Relaxed point defects in Ba5Te2Bi2 (R3)

Each is one defect in a periodic cell, named by the atoms that it adds and removes. Nearby atoms may have rearranged, and its site needn't be the most stable one. Unless it was free, the lattice is the bulk crystal's, which may come from another functional.

One Te vacancy (Ba45Bi18Te17), relaxed in r2SCAN+rVV10:
80
Lattice="-7.3903 -12.8004 0 -7.3903 12.8004 0 0 0 -18.2639" pbc="T T T"
Bi -9.34 2.14 -17.51
Bi -4.573 3.659 -17.508
Bi -8.257 7.012 -17.49
Ba -8.5 -7.97 -17.197
Ba -3.651 -3.404 -17.18
Ba -10.006 -1.451 -17.192
Bi -10.193 -4.749 -16.054
Bi -5.562 -6.485 -16.038
Bi -6.392 -1.59 -16.043
Ba -3.39 0.796 -15.843
Ba -6.366 9.455 -15.824
Ba -12.34 2.59 -15.746
Ba -7.383 4.263 -15.479
Te -8.344 -10.072 -14.364
Te -1.874 -2.204 -14.364
Te -11.92 -0.525 -14.356
Ba -8.347 0.634 -14.167
Ba -3.753 5.244 -14.184
Ba -10.04 6.918 -14.164
Ba -7.384 -4.268 -13.966
Te -5.392 2.125 -13.091
Te -10.205 3.619 -13.057
Te -6.521 7.061 -13.085
Ba -6.325 -7.861 -12.608
Ba -11.036 -3.395 -12.618
Ba -4.801 -1.539 -12.621
Ba -14.774 -0.003 -12.348
Bi -9.32 -6.404 -11.411
Bi -4.575 -4.872 -11.412
Bi -8.268 -1.53 -11.41
Ba -11.036 0.853 -11.086
Ba -2.611 2.808 -11.099
Ba -8.514 9.131 -11.094
Bi -6.393 -10.123 -9.95
Bi -12.954 -2.205 -9.952
Bi -2.818 -0.476 -9.954
Ba -6.378 0.916 -9.737
Ba -10.8 5.061 -9.736
Ba -4.993 6.819 -9.744
Ba -7.394 -4.27 -9.394
Te -9.275 2.059 -8.263
Te -4.543 3.739 -8.275
Te -8.358 6.991 -8.279
Ba -8.363 -7.905 -8.079
Ba -3.783 -3.287 -8.092
Ba -10.046 -1.618 -8.073
Ba -0.001 -0.002 -7.878
Te -5.407 -6.403 -7.004
Te -10.233 -4.922 -6.989
Te -6.543 -1.47 -6.992
Ba -3.656 0.877 -6.53
Ba -12.204 2.719 -6.514
Ba -6.321 9.191 -6.535
Ba -7.393 4.261 -6.259
Bi -8.264 -10.063 -5.294
Bi -1.947 -2.148 -5.344
Bi -11.979 -0.613 -5.319
Ba -8.542 0.596 -4.978
Ba -3.653 5.126 -5.006
Ba -9.994 7.081 -5.016
Bi -5.58 2.064 -3.871
Bi -6.4 6.944 -3.864
Bi -10.233 3.801 -3.847
Ba -6.373 -7.534 -3.707
Ba -5.006 -1.707 -3.656
Ba -10.81 -3.47 -3.641
Ba -0.041 -0.064 -3.34
Te -9.27 -6.499 -2.184
Te -4.535 -4.78 -2.193
Te -8.375 -1.539 -2.179
Ba -11.255 1.02 -1.981
Ba -2.684 2.646 -2.014
Ba -8.36 9.164 -1.986
Ba -7.394 4.261 -1.783
Te -12.809 -2.126 -0.91
Te -2.855 -0.655 -0.92
Ba -6.333 0.657 -0.44
Ba -11.006 5.177 -0.442
Ba -4.8 6.988 -0.442
Ba -7.388 -4.284 -0.174
